Relaxed structures from a DFT study of an As dangling bond (backed by one As, one Ga and one In) near the interface of Al2O3 on As-terminated In0.5Ga0.5As(001)

They can include metastable forms and reference structures, such as a clean host or a free molecule. Learned potentials proposed many of the starting structures, and made any amorphous part.

A reaction's end (Al58As56Ga24H6In24NO81, net moment 1 μB), relaxed in HSE06:
250
Lattice="11.849 0 0 0 11.7451 0 -0.5169 -0.4714 31.2563" pbc="T T T"
As 1.066 0.913 0.202
As 4.107 4.727 0.192
As 7.898 2.125 0.254
As 7.996 7.671 0.294
As 10.587 4.83 0.376
H 5.205 5.756 0.421
As 0.581 6.517 0.487
As 3.389 9.323 0.605
As 9.334 9.633 0.817
In 11.745 2.789 1.575
In 5.693 8.681 1.562
Ga 2.633 11.456 1.593
In 5.641 2.945 1.68
Ga 8.394 0.065 1.762
Ga 2.556 5.723 1.874
Ga 8.923 5.878 1.867
In 11.533 8.591 1.929
As 4.075 1.284 3.025
As 10.043 1.373 3.1
As 7.315 4.378 3.131
As 4.118 7.171 3.189
As 7.189 10.139 3.207
As 1.375 4.12 3.298
As 1.318 10.118 3.262
As 10.052 7.208 3.548
Ga 8.646 2.813 4.587
Ga 2.802 2.708 4.676
In 5.662 5.71 4.7
Ga 2.736 8.634 4.662
In 11.545 11.603 4.663
In 5.612 11.655 4.667
In 11.683 5.617 4.804
Ga 8.6 8.726 4.784
As 1.37 1.28 6.127
As 7.286 1.343 6.093
As 4.073 10.132 6.142
As 4.126 4.189 6.167
As 9.982 4.205 6.175
As 1.403 7.179 6.176
As 7.227 7.212 6.178
As 10.002 10.166 6.201
Ga 8.634 -0.107 7.615
In 11.636 2.758 7.613
Ga 2.753 5.69 7.609
Ga 8.631 5.737 7.613
In 11.622 8.649 7.628
Ga 2.717 11.576 7.631
In 5.725 2.761 7.652
In 5.665 8.692 7.657
As 4.111 1.289 9.103
As 10.029 1.311 9.081
As 1.367 4.255 9.075
As 7.286 4.276 9.107
As 4.094 7.161 9.08
As 10.007 7.189 9.092
As 1.366 10.114 9.109
As 7.288 10.167 9.093
Ga 2.747 2.793 10.537
Ga 8.689 2.805 10.529
In 5.72 -0.143 10.614
In 11.622 -0.147 10.565
In 5.667 5.725 10.588
In 11.592 5.695 10.554
Ga 2.731 8.607 10.554
Ga 8.655 8.695 10.565
As 1.354 1.371 11.998
As 7.332 1.393 12.028
As 1.329 7.155 12.016
As 7.268 7.214 12.016
As 4.153 10.037 11.998
As 4.098 4.226 12.065
As 10.05 4.194 12.052
As 10.047 10.148 12.051
Ga 2.769 -0.165 13.311
Ga 8.629 5.698 13.407
Ga 8.735 -0.03 13.489
Ga 2.649 5.66 13.493
In -0.215 8.647 13.519
In -0.19 2.782 13.608
In 5.769 2.831 13.567
In 5.721 8.632 13.607
As 4.119 1.238 14.801
As 1.405 10.24 14.824
As 3.988 7.105 14.945
As 9.947 7.128 14.872
As 7.379 10.263 14.896
As 10.112 1.329 15.148
As 1.363 4.238 15.147
As 7.295 4.408 15.063
Ga 8.759 8.77 16.307
Ga 2.831 8.855 16.284
In 5.606 -0.205 16.383
Ga 2.763 2.517 16.424
Ga 8.689 2.923 16.473
In 11.508 5.783 16.48
In -0.096 -0.234 16.619
In 5.5 5.711 16.584
As 0.721 7.976 17.491
As 6.56 7.966 17.508
H 8.427 0.31 17.726
As 2.124 0.558 17.792
As 7.319 1.347 17.769
As 4.568 3.494 17.755
As 10.622 9.465 17.905
As 4.662 9.591 17.866
As 9.997 4.495 18.24
H 1.036 7.677 18.942
Al 3.031 3.949 19.454
O 9.626 -0.233 19.737
O 1.433 4.664 19.752
O 6.902 5.906 19.822
Al -0.142 3.747 19.856
Al 6.937 7.851 19.902
O 0.019 1.961 19.968
Al 8.655 5.717 19.972
Al 1.588 1.048 20.095
Al 7.493 1.741 20.197
O 6.967 9.626 20.171
O 4.555 0.359 20.31
O 8.796 7.492 20.396
Al 10.426 1.05 20.506
O 9.16 2.336 20.518
Al 8.36 10.675 20.514
O 3.849 5.167 20.562
Al 5.661 10.832 20.623
O 2.772 2.492 20.665
O 6.129 2.794 20.709
Al 4.53 1.967 20.767
Al 5.503 5.755 20.878
O 7.156 0.167 20.956
Al 2.159 5.844 21.047
O 5.48 7.522 21.083
O 1.148 -0.119 21.299
O 2.665 7.523 21.404
O 11.164 3.888 21.569
O 8.771 4.962 21.595
O 0.425 6.395 21.597
Al 9.861 8.255 21.661
O -0.291 8.893 21.864
O 9.152 9.88 21.879
Al 9.374 3.326 22.007
Al 4.171 8.331 22.002
O 4.777 10.045 22.013
O 10.52 0.731 22.278
O 6.278 5.133 22.399
Al 1.111 7.858 22.388
Al 0.657 10.41 22.398
O 4.449 2.667 22.496
Al 6.219 3.331 22.459
O 2.007 4.751 22.493
O 7.834 2.558 22.647
Al 0.21 4.989 22.616
Al 2.735 3.186 22.739
Al 7.963 5.893 22.915
O 9.295 7.175 22.984
O 1.954 9.402 23.023
Al 9.749 10.841 23.24
O 1.261 2.41 23.312
Al 11.439 1.802 23.356
Al 4.847 10.992 23.575
O 5.939 0.767 23.748
O 10.148 2.989 23.655
O 4.137 7.735 23.704
O 11.419 10.746 23.846
O 8.51 0.037 24.041
Al 7.519 1.498 24.03
O 3.588 0.533 24.092
O 1.279 7.291 24.082
O 7.114 7.033 24.239
O 6.161 3.17 24.311
O -0.378 5.17 24.304
Al 4.677 1.959 24.42
O 8.367 4.855 24.376
O 6.176 10.03 24.379
Al 2.618 8.585 24.543
O 9.057 9.445 24.518
O 3.254 3.306 24.597
Al 8.818 7.725 24.617
Al 5.415 7.193 24.776
O 3.813 9.985 24.826
Al 10.001 4.26 24.888
O -0.01 1.389 25.038
Al 7.745 10.47 24.994
Al 6.72 4.662 25.085
Al 1.54 2.392 25.201
O 5.144 5.488 25.242
Al 0.878 6.049 25.299
Al -0.129 -0.302 25.466
Al 3.059 -0.274 25.631
O 7.932 1.67 25.83
Al 3.642 4.621 25.78
O 1.422 10.737 25.837
O 2.536 5.917 25.925
O 9.573 7.014 25.972
Al 5.341 9.861 25.988
O 4.973 2.001 26.245
O 1.024 3.727 26.203
O 2.494 1.318 26.259
O 5.351 8.1 26.301
O 2.301 8.446 26.301
O 9.9 3.437 26.443
O 10.359 0.029 26.571
O 7.115 10.254 26.618
Al 9.559 1.635 26.659
Al 6.587 2.366 26.749
O 6.851 4.128 26.736
O 0.356 6.691 26.875
O 4.429 11.128 26.864
O 11.239 9.266 27.122
Al 10.682 7.571 27.171
Al 1.207 9.595 27.261
O 3.552 3.89 27.43
Al 2.193 7.003 27.445
Al 3.529 2.076 27.497
Al 1.134 3.7 27.946
Al 5.24 7.64 28.034
O 3.864 6.556 28.249
Al 10.694 10.722 28.151
O 0.599 11.189 28.239
Al 9.717 3.746 28.282
Al 6.786 4.869 28.333
Al 7.684 10.092 28.297
O 9.382 1.996 28.41
O 6.907 2.087 28.426
O 6.63 6.607 28.389
O 8.383 8.549 28.52
O 1.885 2.182 28.572
O 1.796 8.49 28.627
Al 4.767 11.272 28.626
O -0.469 4.148 28.652
O 8.498 4.962 28.735
O 1.714 5.322 28.689
O 9.018 11.212 28.684
O 10.38 6.822 28.785
O 4.736 9.171 28.769
O 4.459 1.388 28.872
Al 3.645 4.917 28.957
O 6.528 11.242 29.024
Al 8.451 6.892 29.061
Al 8.006 0.87 29.204
O 5.443 4.151 29.218
O 3.04 11.069 29.217
Al 1.618 0.5 29.275
Al -0.06 5.769 29.309
Al 3.102 9.298 29.561
Al 5.665 2.4 29.683
H -0.075 9.089 29.754
N 10.949 9.683 29.804
H 10.151 9.097 30.021
H 11.115 10.337 30.583

A reaction's end (Al58As56Ga24H6In24NO81, net moment 1 μB), relaxed in HSE06:
250
Lattice="11.849 0 0 0 11.7451 0 -0.5169 -0.4714 31.2563" pbc="T T T"
As 7.949 2.215 0.201
As 4.151 4.742 0.196
As 7.95 7.453 0.198
As 9.747 9.902 0.246
H 0.178 0.204 0.31
As 1.354 1.155 0.353
As 10.686 4.9 0.378
H 5.289 5.743 0.353
As 0.661 6.608 0.496
As 3.508 9.349 0.631
In 5.879 8.688 1.471
Ga 8.755 0.117 1.566
In 5.742 2.957 1.653
Ga 2.816 11.421 1.733
In 11.763 2.974 1.752
Ga 8.931 5.877 1.816
Ga 2.657 5.829 1.861
In 11.5 8.713 1.858
As 7.421 10.217 3.014
As 4.193 1.329 3.053
As 10.141 1.444 3.148
As 7.38 4.388 3.143
As 4.249 7.251 3.16
As 1.521 4.241 3.34
As 1.365 10.121 3.263
As 10.091 7.258 3.46
Ga 8.718 2.872 4.616
Ga 2.848 8.679 4.647
In 5.82 11.64 4.559
Ga 2.897 2.751 4.698
In 5.743 5.761 4.69
Ga 8.677 8.79 4.704
In 11.651 11.651 4.679
In 11.746 5.733 4.776
As 1.457 1.334 6.135
As 7.371 1.368 6.084
As 7.317 7.278 6.142
As 4.204 10.2 6.081
As 4.217 4.239 6.17
As 10.073 4.286 6.16
As 1.492 7.244 6.165
As 10.073 10.201 6.173
Ga 8.714 -0.078 7.605
In 5.806 2.789 7.641
In 11.701 2.814 7.604
Ga 2.82 5.733 7.6
Ga 8.705 5.8 7.595
In 5.739 8.732 7.629
In 11.696 8.7 7.615
Ga 2.828 11.616 7.6
As 4.187 1.329 9.098
As 10.099 1.352 9.068
As 1.434 4.298 9.07
As 7.361 4.32 9.085
As 4.165 7.205 9.062
As 10.08 7.239 9.084
As 1.453 10.162 9.082
As 7.357 10.2 9.081
In -0.157 -0.114 10.546
Ga 2.807 2.826 10.528
Ga 8.747 2.84 10.518
In 11.647 5.729 10.546
Ga 2.794 8.642 10.537
In 5.786 -0.115 10.605
In 5.728 5.754 10.57
Ga 8.717 8.731 10.558
As 1.408 1.405 11.991
As 7.387 1.426 12.021
As 10.101 4.229 12.046
As 1.384 7.192 12.003
As 7.323 7.244 12.005
As 4.209 10.069 11.989
As 10.109 10.184 12.04
As 4.152 4.261 12.055
Ga 2.815 -0.14 13.302
Ga 8.67 5.723 13.406
Ga 8.782 -0.006 13.483
Ga 2.692 5.688 13.483
In -0.17 8.668 13.512
In -0.152 2.805 13.602
In 5.808 2.852 13.56
In 5.769 8.652 13.596
As 4.153 1.26 14.8
As 1.447 10.263 14.816
As 4.029 7.13 14.936
As 9.989 7.151 14.873
As 7.423 10.281 14.889
As 10.145 1.354 15.146
As 1.396 4.263 15.141
As 7.325 4.429 15.059
Ga 8.799 8.792 16.312
Ga 2.862 8.87 16.278
In 5.642 -0.191 16.371
Ga 2.786 2.536 16.419
Ga 8.71 2.941 16.474
In 11.532 5.792 16.488
In -0.069 -0.221 16.606
In 5.521 5.724 16.582
As 0.756 7.988 17.486
As 6.589 7.978 17.51
H 8.442 0.331 17.737
As 2.135 0.581 17.797
As 7.33 1.365 17.766
As 4.569 3.514 17.767
As 10.661 9.481 17.912
As 4.694 9.609 17.861
As 9.992 4.497 18.236
H 1.085 7.704 18.937
Al 2.997 3.927 19.455
O 9.578 -0.284 19.757
O 1.395 4.632 19.754
O 6.864 5.883 19.826
Al -0.176 3.707 19.86
Al 6.9 7.823 19.912
O -0.022 1.918 19.978
Al 8.62 5.693 19.969
Al 1.555 1.015 20.106
Al 7.453 1.716 20.201
O 6.92 9.589 20.209
O 4.491 0.329 20.326
O 8.761 7.463 20.403
Al 10.388 0.999 20.518
O 9.127 2.292 20.526
Al 8.305 10.644 20.544
O 3.805 5.142 20.573
Al 5.599 10.796 20.619
O 2.731 2.472 20.68
O 6.082 2.764 20.715
Al 4.486 1.936 20.781
O 7.095 0.142 20.946
Al 5.461 5.724 20.88
Al 2.11 5.817 21.051
O 5.432 7.489 21.088
O 1.111 -0.159 21.308
O 2.61 7.499 21.412
O 11.121 3.857 21.567
O 8.73 4.927 21.588
O 0.372 6.367 21.598
Al 9.81 8.222 21.677
O -0.348 8.864 21.882
O 9.096 9.842 21.906
Al 9.332 3.292 22.006
Al 4.12 8.296 22.008
O 4.71 10.014 22.017
O 10.489 0.667 22.29
O 6.237 5.098 22.401
Al 1.055 7.825 22.401
Al 0.599 10.382 22.415
O 4.403 2.634 22.508
Al 6.175 3.297 22.466
O 1.957 4.721 22.494
O 7.788 2.516 22.644
Al 0.162 4.96 22.618
Al 2.683 3.155 22.728
Al 7.924 5.851 22.912
O 9.234 7.144 22.997
O 1.884 9.367 23.053
O 1.212 2.375 23.309
Al 9.699 10.784 23.274
Al 11.395 1.756 23.359
O 10.103 2.94 23.646
Al 4.773 10.957 23.583
O 4.077 7.703 23.709
O 5.879 0.731 23.754
O 11.37 10.7 23.889
O 8.446 -0.016 24.045
Al 7.468 1.454 24.026
O 3.523 0.498 24.109
O 1.222 7.238 24.089
O 6.118 3.139 24.316
O 11.416 5.128 24.303
O 7.058 6.965 24.269
Al 4.619 1.928 24.419
O 8.329 4.808 24.363
O 6.097 9.989 24.383
O 8.987 9.398 24.549
O 3.196 3.276 24.596
Al 8.761 7.674 24.641
Al 2.551 8.534 24.563
Al 5.351 7.154 24.78
O 3.726 9.952 24.847
Al 9.955 4.208 24.882
O -0.053 1.355 25.043
Al 7.667 10.427 25.003
Al 6.673 4.652 25.07
Al 1.492 2.369 25.196
O 5.08 5.449 25.239
Al 0.821 5.996 25.315
Al -0.193 -0.324 25.504
Al 2.986 -0.305 25.658
O 7.889 1.632 25.82
Al 3.582 4.589 25.781
O 2.486 5.894 25.933
O 9.529 6.962 25.986
Al 5.262 9.831 25.997
O 1.34 10.741 25.972
O 4.915 1.983 26.242
O 0.975 3.714 26.191
O 2.438 1.302 26.269
O 5.271 8.07 26.292
O 2.197 8.419 26.315
O 9.861 3.385 26.434
O 10.319 -0.011 26.618
O 7.022 10.231 26.625
Al 9.505 1.584 26.676
Al 6.54 2.35 26.711
O 6.818 4.105 26.715
O 0.297 6.645 26.89
O 4.367 11.118 26.868
Al 10.62 7.513 27.202
O 11.156 9.21 27.25
Al 1.118 9.542 27.34
O 3.475 3.856 27.433
Al 3.49 2.05 27.495
Al 2.137 6.969 27.459
Al 1.094 3.681 27.938
Al 5.188 7.605 28.02
O 3.814 6.526 28.247
Al 9.677 3.717 28.261
Al 6.752 4.845 28.313
O 6.583 6.576 28.329
Al 7.587 10.055 28.306
Al 10.568 10.643 28.274
O 6.835 2.042 28.382
O 9.325 1.975 28.418
O 0.459 11.111 28.426
O 8.318 8.515 28.474
O 1.813 2.141 28.576
O 11.338 4.122 28.641
Al 4.709 11.257 28.626
O 8.463 4.929 28.712
O 1.673 5.284 28.702
O 1.768 8.44 28.659
O 4.69 9.142 28.748
O 8.9 11.204 28.656
O 10.334 6.796 28.829
O 4.395 1.37 28.893
Al 3.606 4.891 28.958
Al 8.383 6.866 29.063
O 6.446 11.214 29.053
Al 1.574 0.466 29.246
Al 7.928 0.86 29.191
O 5.399 4.122 29.175
O 2.972 11.038 29.192
Al -0.102 5.728 29.348
Al 3.07 9.265 29.564
Al 5.633 2.388 29.664
H 10.686 8.66 29.767
N 10.607 9.642 30.037
H -0.354 9.849 30.485
